Relaxed structures: Fm-3m Pt(110) on P21/c PrCuS2(001)

9 cells of Pt(110) on 2 of PrCuS2(001), with [1-11] along [100]; the film is strained by −0.1% and −4.2% in the plane and +3.9% along its normal. The learned potential PET-MAD placed the film on the substrate, for up to three pairs of terminations. DFT then relaxed up to 6 Å on each side of the interface, with the rest of the substrate held and the rest of the film rigid, and the same atoms of each slab alone.

The interface (Cu28Pr28Pt81S56), relaxed in r2SCAN+rVV10:
193
Lattice="6.5313 0 0 0 14.4406 0 0 0 50.4" pbc="T T F"
S 2.629 5.125 7.09
S 2.629 12.346 7.09
Pr 1.934 0.252 8.427
Pr 1.934 7.472 8.427
Cu 0.99 4.703 8.631
Cu 0.99 11.923 8.631
S 5.862 6.454 8.693
S 5.862 13.675 8.693
S 0.265 2.618 8.867
S 0.265 9.838 8.867
Pr 4.338 4.123 9.067
Pr 4.338 11.343 9.067
Cu 5.653 1.13 10.181
Cu 5.653 8.35 10.181
S 3.43 1.678 10.34
S 3.43 8.898 10.34
S 2.264 5.592 10.522
S 2.264 12.812 10.522
Cu 0.004 6.055 10.906
Cu 0.004 13.275 10.906
Pr 1.393 3.195 11.825
Pr 1.393 10.415 11.825
S 5.315 4.441 12.055
S 5.315 11.661 12.055
S 6.411 0.831 12.404
S 6.411 8.052 12.404
Pr 3.811 6.864 12.561
Pr 3.811 14.084 12.561
Cu 5.182 2.469 13.52
Cu 5.182 9.689 13.52
S 2.95 1.984 13.906
S 1.792 5.236 13.92
S 2.95 9.204 13.906
S 1.792 12.457 13.92
Cu 6.09 4.751 14.305
Cu 6.09 11.972 14.305
Pr 0.936 0.377 15.257
Pr 0.936 7.597 15.257
S 4.85 6.391 15.441
S 4.85 13.611 15.441
S 5.949 2.781 15.781
S 5.949 10.001 15.781
Pr 3.331 3.987 15.966
Pr 3.331 11.207 15.966
Cu 4.708 1.141 16.917
Cu 4.708 8.362 16.917
S 2.475 1.626 17.303
S 1.318 5.594 17.317
S 2.475 8.846 17.303
S 1.318 12.815 17.317
Cu 5.616 6.079 17.702
Cu 5.616 13.299 17.702
Pr 0.462 3.233 18.654
Pr 0.462 10.454 18.654
S 4.376 4.439 18.839
S 4.376 11.66 18.839
S 5.474 0.829 19.178
S 5.474 8.05 19.178
Pr 2.857 6.843 19.363
Pr 2.857 14.064 19.363
Cu 4.234 2.469 20.314
Cu 4.234 9.689 20.314
S 2.001 1.984 20.7
S 0.843 5.236 20.714
S 2.001 9.204 20.7
S 0.843 12.457 20.714
Cu 5.142 4.751 21.099
Cu 5.142 11.972 21.099
Pr 6.519 0.377 22.051
Pr 6.519 7.597 22.051
S 3.901 6.391 22.236
S 3.901 13.611 22.236
S 5 2.781 22.575
S 5 10.001 22.575
Pr 2.382 3.987 22.76
Pr 2.382 11.207 22.76
Cu 3.76 1.141 23.712
Cu 3.76 8.362 23.712
S 1.527 1.626 24.097
S 0.369 5.594 24.111
S 1.527 8.846 24.097
S 0.369 12.815 24.111
Cu 4.668 6.079 24.496
Cu 4.668 13.299 24.496
Pr 6.052 3.237 25.487
S 3.423 4.457 25.514
Pr 6.093 10.45 25.537
S 3.462 11.645 25.595
S 4.536 0.777 25.926
S 4.582 8.057 25.953
Pr 1.906 6.85 26.156
Pr 1.897 13.997 26.175
Cu 3.094 2.448 26.67
Cu 3.157 9.685 26.794
S 1.03 1.898 27.524
S 6.512 5.333 27.591
Cu 4.326 4.789 27.677
S 1.118 9.163 27.741
S 6.451 12.419 27.653
Cu 4.229 11.792 27.901
S 3.056 6.314 28.744
S 4.169 2.835 28.84
Pr 5.47 0.33 28.899
S 3.018 13.479 28.859
Pr 5.525 7.568 29.205
Pr 1.625 3.92 29.41
Cu 2.472 8.417 29.538
S 4.14 10.062 29.458
Pr 1.434 11.286 29.847
Pt 5.078 3.489 30.821
S 0.821 1.253 31.096
Pt 3.645 13.138 31.098
S 0.859 6.538 31.156
Pt 5.134 10.806 31.424
Pt 0.759 8.978 31.627
Pt 5.153 0.942 31.846
Pt 1.012 13.555 31.77
Pt 5.176 5.919 31.88
Pt 2.987 7.41 31.875
Cu 3.058 2.604 32.149
Pt 0.867 4.243 32.114
Pt 0.824 11.297 33.016
Pt 5.165 8.323 33.132
Pt 3.022 9.884 33.056
Pt 5.219 12.936 33.161
Pt 3.09 0.166 33.324
Pt 3.094 5.015 33.324
Pt 0.921 1.809 33.361
Pt 5.217 3.37 33.467
Pt 0.857 6.675 33.525
Pt 5.192 10.595 34.589
Pt 2.996 12.131 34.552
Pt 0.903 9.083 34.67
Pt 0.854 13.702 34.664
Pt 5.24 0.876 34.775
Pt 3.073 2.551 34.814
Pt 5.22 5.813 34.808
Pt 3.11 7.486 34.767
Pt 0.904 4.197 34.883
Pt 0.882 1.709 36.149
Pt 5.272 8.248 36.131
Pt 3.075 9.835 36.147
Pt 0.87 11.374 36.116
Pt 5.206 12.924 36.128
Pt 3.034 0.075 36.151
Pt 5.238 3.34 36.219
Pt 3.082 4.99 36.203
Pt 0.899 6.621 36.211
Pt 5.238 0.954 37.615
Pt 3.061 2.558 37.615
Pt 0.884 4.163 37.615
Pt 5.238 5.767 37.615
Pt 3.061 7.372 37.615
Pt 0.884 8.976 37.615
Pt 5.238 10.581 37.615
Pt 3.061 12.185 37.615
Pt 0.884 13.79 37.615
Pt 3.062 0.152 39.042
Pt 0.884 1.756 39.042
Pt 5.239 3.361 39.042
Pt 3.062 4.965 39.042
Pt 0.884 6.57 39.042
Pt 5.239 8.174 39.042
Pt 3.062 9.779 39.042
Pt 0.884 11.383 39.042
Pt 5.239 12.988 39.042
Pt 5.24 0.955 40.496
Pt 3.063 2.559 40.496
Pt 0.886 4.164 40.496
Pt 5.24 5.768 40.496
Pt 3.063 7.373 40.496
Pt 0.886 8.977 40.496
Pt 5.24 10.582 40.496
Pt 3.063 12.186 40.496
Pt 0.886 13.791 40.496
Pt 3.067 0.153 42.002
Pt 0.89 1.758 42.002
Pt 5.244 3.362 42.002
Pt 3.067 4.967 42.002
Pt 0.89 6.571 42.002
Pt 5.244 8.176 42.002
Pt 3.067 9.78 42.002
Pt 0.89 11.385 42.002
Pt 5.244 12.989 42.002
Pt 5.247 0.953 43.281
Pt 3.07 2.558 43.281
Pt 0.892 4.162 43.281
Pt 5.247 5.767 43.281
Pt 3.07 7.371 43.281
Pt 0.892 8.976 43.281
Pt 5.247 10.58 43.281
Pt 3.07 12.185 43.281
Pt 0.892 13.789 43.281

The strained slab of Fm-3m Pt(110) alone (Pt81), relaxed in r2SCAN+rVV10:
81
Lattice="6.5313 0 0 0 14.4406 0 0 0 25.6" pbc="T T F"
Pt 5.21 0.945 7.173
Pt 3.033 2.55 7.173
Pt 0.856 4.154 7.173
Pt 5.21 5.759 7.173
Pt 3.033 7.363 7.173
Pt 0.856 8.968 7.173
Pt 5.21 10.572 7.173
Pt 3.033 12.177 7.173
Pt 0.856 13.781 7.173
Pt 3.033 0.143 8.447
Pt 0.855 1.747 8.447
Pt 5.21 3.352 8.447
Pt 3.033 4.956 8.447
Pt 0.855 6.561 8.447
Pt 5.21 8.165 8.447
Pt 3.033 9.77 8.447
Pt 0.855 11.374 8.447
Pt 5.21 12.979 8.447
Pt 5.209 0.944 9.947
Pt 3.032 2.549 9.947
Pt 0.855 4.153 9.947
Pt 5.209 5.758 9.947
Pt 3.032 7.362 9.947
Pt 0.855 8.967 9.947
Pt 5.209 10.571 9.947
Pt 3.032 12.176 9.947
Pt 0.855 13.781 9.947
Pt 3.031 0.142 11.365
Pt 0.854 1.746 11.365
Pt 5.208 3.351 11.365
Pt 3.031 4.955 11.365
Pt 0.854 6.56 11.365
Pt 5.208 8.164 11.365
Pt 3.031 9.769 11.365
Pt 0.854 11.373 11.365
Pt 5.208 12.978 11.365
Pt 5.208 0.944 12.804
Pt 3.03 2.549 12.804
Pt 0.853 4.154 12.804
Pt 5.208 5.758 12.804
Pt 3.03 7.363 12.804
Pt 0.853 8.967 12.804
Pt 5.208 10.572 12.804
Pt 3.03 12.176 12.804
Pt 0.853 13.781 12.804
Pt 3.031 0.143 14.232
Pt 0.854 1.747 14.232
Pt 5.208 3.352 14.232
Pt 3.031 4.956 14.232
Pt 0.854 6.561 14.232
Pt 5.208 8.165 14.232
Pt 3.031 9.77 14.232
Pt 0.854 11.374 14.232
Pt 5.208 12.979 14.232
Pt 5.209 0.946 15.685
Pt 3.032 2.55 15.685
Pt 0.855 4.155 15.685
Pt 5.209 5.759 15.685
Pt 3.032 7.364 15.685
Pt 0.855 8.968 15.685
Pt 5.209 10.573 15.685
Pt 3.032 12.177 15.685
Pt 0.855 13.782 15.685
Pt 3.036 0.144 17.191
Pt 0.859 1.748 17.191
Pt 5.213 3.353 17.191
Pt 3.036 4.958 17.191
Pt 0.859 6.562 17.191
Pt 5.213 8.167 17.191
Pt 3.036 9.771 17.191
Pt 0.859 11.376 17.191
Pt 5.213 12.98 17.191
Pt 5.216 0.944 18.47
Pt 3.039 2.549 18.47
Pt 0.862 4.153 18.47
Pt 5.216 5.758 18.47
Pt 3.039 7.362 18.47
Pt 0.862 8.967 18.47
Pt 5.216 10.571 18.47
Pt 3.039 12.176 18.47
Pt 0.862 13.78 18.47
